Relaxed surfaces of HfLu2N3 (P-3m1)

Miller indices refer to the conventional cell with roughly a = 3.3 Å, c = 8.2 Å. A slab's termination, or an adsorbate's site, needn't be the most stable one. Unless it was free, the lattice is the bulk crystal's, which may come from another functional.

A (01-12) slab (5 Hf, 10 Lu and 15 N atoms), relaxed in r2SCAN:
30
Lattice="3.2824 0 0 0 9.8844 0 0 0 24.6511" pbc="T T F"
Lu 1.641 1.644 7.727
N 0 3.292 7.672
Lu 1.641 4.949 7.699
N 0 6.734 7.688
N 0 9.798 7.766
Hf 1.641 8.255 7.859
N 1.641 4.942 9.944
N 1.641 8.304 9.938
N 1.641 1.578 9.996
Lu 0 3.275 10.025
Lu 0 6.568 10.044
Hf 0 0.036 10.066
N 0 0.053 12.291
Hf 1.641 1.635 12.326
Lu 1.641 4.907 12.334
N 0 6.577 12.326
Lu 1.641 8.247 12.317
N 0 3.217 12.36
Hf 0 3.234 14.585
Lu 0 6.587 14.607
Lu 0 9.879 14.627
N 1.641 1.692 14.656
N 1.641 4.851 14.713
N 1.641 8.212 14.707
Hf 1.641 4.9 16.792
Lu 1.641 1.626 16.924
N 0 3.356 16.885
N 0 6.42 16.963
Lu 1.641 8.206 16.952
N 0 9.862 16.979

A (01-12) slab with Lu2 beyond the crystal's formula (10 Hf, 22 Lu and 30 N atoms), relaxed in r2SCAN:
62
Lattice="3.2824 0 0 0 19.7689 0 0 0 26.9764" pbc="T T F"
Lu 1.641 5.148 7.621
Lu 1.641 14.63 7.62
N 0 6.753 7.691
N 0 13.115 7.681
N 0 9.805 7.788
Lu 1.641 11.434 7.769
Hf 1.641 8.299 7.896
Lu 0 3.181 9.947
N 1.641 4.913 9.872
N 1.641 14.842 9.873
Lu 0 16.591 9.935
Lu 0 6.548 10.04
N 1.641 8.299 9.979
N 1.641 11.458 10.046
Lu 0 13.174 10.018
N 1.641 1.525 10.131
Hf 0 9.91 10.09
N 1.641 18.277 10.058
Hf 0 0.01 10.208
N 0 0.053 12.293
N 0 3.213 12.29
Lu 1.641 4.89 12.296
N 0 6.565 12.318
Lu 1.641 8.242 12.324
N 0 9.944 12.333
Hf 1.641 11.517 12.337
Lu 1.641 14.81 12.298
N 0 16.459 12.257
Hf 1.641 1.672 12.382
N 0 13.099 12.377
Lu 1.641 18.09 12.382
Hf 0 3.234 14.594
Lu 0 6.584 14.594
N 1.641 11.575 14.6
Hf 0 13.157 14.639
N 1.641 14.73 14.643
Lu 0 0.015 14.68
N 1.641 1.692 14.687
N 1.641 4.852 14.684
N 1.641 8.215 14.72
Lu 0 9.864 14.679
Lu 0 16.432 14.653
N 1.641 18.109 14.659
N 0 3.38 16.845
Hf 1.641 4.895 16.768
N 0 6.397 16.918
N 0 13.216 16.931
Hf 1.641 14.764 16.887
Lu 1.641 18.126 16.937
Lu 1.641 1.724 17.029
Lu 1.641 8.083 17.041
Lu 1.641 11.5 16.958
N 0 16.375 16.998
N 0 9.832 17.103
N 0 19.761 17.104
Hf 0 16.375 19.081
Lu 0 13.24 19.208
N 1.641 14.869 19.189
N 1.641 11.559 19.296
N 1.641 17.921 19.285
Lu 0 10.044 19.356
Lu 0 19.526 19.356

A (01-12) slab with Lu4N2 beyond the crystal's formula (8 Hf, 20 Lu and 26 N atoms), relaxed in r2SCAN:
54
Lattice="3.2824 0 0 0 19.7689 0 0 0 24.6511" pbc="T T F"
Lu 1.641 14.555 7.57
Lu 1.641 1.774 7.706
N 0 3.326 7.727
N 0 13.025 7.65
Lu 1.641 5.008 7.782
N 0 6.694 7.778
N 0 9.724 7.827
Lu 1.641 11.357 7.77
Hf 1.641 8.2 7.954
N 1.641 14.815 9.796
Lu 0 16.565 9.861
N 1.641 1.598 10.017
N 1.641 4.947 10.03
N 1.641 8.273 10.049
N 1.641 11.414 10.028
Lu 0 13.143 9.996
N 1.641 18.265 9.971
Hf 0 19.748 10.025
Lu 0 3.267 10.062
Lu 0 6.566 10.146
Hf 0 9.865 10.139
N 0 0.075 12.216
Lu 1.641 14.82 12.213
N 0 16.478 12.165
Hf 1.641 1.635 12.326
N 0 9.93 12.346
Hf 1.641 11.519 12.326
N 0 13.109 12.305
Lu 1.641 18.126 12.269
N 0 3.195 12.435
Lu 1.641 4.913 12.382
Lu 1.641 8.219 12.438
N 0 6.561 12.486
Hf 0 13.174 14.512
Lu 0 16.473 14.505
Lu 0 0.003 14.589
N 1.641 1.672 14.634
Hf 0 3.291 14.626
N 1.641 11.625 14.623
N 1.641 14.766 14.602
N 1.641 18.092 14.621
N 1.641 4.774 14.681
Lu 0 9.896 14.655
Lu 0 6.474 14.79
N 1.641 8.224 14.855
Hf 1.641 14.839 16.697
N 0 13.315 16.824
Lu 1.641 1.496 16.945
Lu 1.641 11.681 16.881
N 0 16.345 16.873
Lu 1.641 18.031 16.869
N 0 19.713 16.924
N 0 10.014 17.001
Lu 1.641 8.484 17.081
